Relaxed structures: AgSn4

Films of AgSn4 with (101) faces were cut to different thicknesses. Each has the bulk's composition, and bare surfaces. The in-plane lattice was held at the bulk's, and all atoms relaxed.

AgSn4 (P4/nbm), relaxed in PBEsol:
{"group": "P4/nbm", "origin": 2, "cell": {"a": 6.448, "c": 6.022}, "sites": [["Ag", "2a", 0.25, 0.25, 0], ["Sn", "8m", 0.0749, 0.5749, 0.2728]]}

The (101) surface of AgSn4 (P4/nbm), 4.4 Å film, relaxed in r2SCAN:
10
Lattice="6.4655 0 0 0 8.9482 0 0 0 16.0604" pbc="T T F"
Sn 5.072 2.123 6.59
Sn 1.37 6.895 6.688
Sn 4.922 8.088 6.688
Ag 0.097 4.413 7.252
Sn 2.377 2.663 7.598
Sn 0.856 0.341 8.462
Ag 3.136 7.539 8.808
Sn 4.777 3.863 9.373
Sn 1.863 5.057 9.373
Sn 4.626 0.88 9.47

The (101) surface of AgSn4 (P4/nbm), 4.4 Å film, relaxed in PBEsol:
10
Lattice="6.4478 0 0 0 8.8226 0 0 0 16.0604" pbc="T T F"
Sn 5.098 2.065 6.597
Sn 1.4 6.789 6.676
Sn 4.889 7.894 6.736
Ag 0.119 4.355 7.216
Sn 2.388 2.633 7.6
Sn 0.836 0.328 8.461
Ag 3.105 7.429 8.845
Sn 4.783 3.889 9.325
Sn 1.824 4.995 9.384
Sn 4.574 0.896 9.463

The (101) surface of AgSn4 (P4/nbm), 6.6 Å film, relaxed in r2SCAN:
15
Lattice="6.4655 0 0 0 8.9482 0 0 0 18.261" pbc="T T F"
Sn 5.016 1.866 6.755
Sn 2.033 6.3 6.826
Ag 0.132 4.238 7.068
Sn 5.447 6.92 7.107
Sn 2.182 2.484 7.587
Sn 1.035 8.781 8.526
Sn 4.388 4.336 8.745
Ag 3.499 7.171 9.13
Sn 4.388 1.057 9.516
Sn 1.035 5.56 9.735
Sn 2.182 2.909 10.674
Ag 0.132 1.156 11.193
Sn 5.447 7.422 11.154
Sn 2.033 8.042 11.435
Sn 5.016 3.528 11.506

The (101) surface of AgSn4 (P4/nbm), 6.6 Å film, relaxed in PBEsol:
15
Lattice="6.4478 0 0 0 8.8226 0 0 0 18.261" pbc="T T F"
Sn 5.088 1.776 6.807
Sn 2.058 6.204 6.812
Ag 0.094 4.22 7.108
Sn 5.422 6.93 7.116
Sn 2.184 2.489 7.55
Sn 1.03 8.704 8.566
Sn 4.319 4.319 8.73
Ag 3.453 7.07 9.13
Sn 4.319 0.999 9.531
Sn 1.03 5.436 9.695
Sn 2.184 2.829 10.711
Sn 5.422 7.211 11.145
Ag 0.094 1.098 11.153
Sn 2.058 7.937 11.449
Sn 5.088 3.542 11.454

The (101) surface of AgSn4 (P4/nbm), 8.8 Å film, relaxed in r2SCAN:
20
Lattice="6.4655 0 0 0 8.9482 0 0 0 20.4615" pbc="T T F"
Sn 4.67 2.774 6.77
Sn 1.899 6.827 6.831
Sn 4.835 7.325 6.998
Ag 6.361 4.959 7.252
Sn 1.862 3.041 7.544
Sn 0.912 0.286 8.159
Sn 4.584 0.844 8.98
Sn 4.26 4.863 9.142
Ag 2.999 7.522 9.478
Sn 1.112 5.395 9.894
Sn 2.12 2.389 10.568
Ag 0.234 0.262 10.984
Sn 5.439 2.921 11.319
Sn 5.114 6.94 11.482
Sn 2.321 7.498 12.303
Sn 1.371 4.743 12.917
Ag 3.338 2.825 13.209
Sn 4.864 0.459 13.464
Sn 1.334 0.957 13.631
Sn 5.029 5.009 13.692

The (101) surface of AgSn4 (P4/nbm), 8.8 Å film, relaxed in PBEsol:
20
Lattice="6.4478 0 0 0 8.8226 0 0 0 20.4615" pbc="T T F"
Sn 4.733 2.633 6.783
Sn 1.921 6.663 6.869
Sn 4.864 7.245 7.042
Ag 6.322 4.859 7.28
Sn 1.882 2.984 7.529
Sn 0.9 0.25 8.217
Sn 4.518 0.849 9.088
Sn 4.189 4.713 9.109
Ag 3.016 7.366 9.465
Sn 1.068 5.328 9.889
Sn 2.156 2.347 10.573
Ag 0.208 0.309 10.996
Sn 5.483 2.961 11.353
Sn 5.154 6.825 11.373
Sn 2.324 7.425 12.244
Sn 1.342 4.691 12.932
Ag 3.349 2.816 13.182
Sn 4.807 0.429 13.42
Sn 1.303 1.011 13.592
Sn 4.938 5.041 13.678
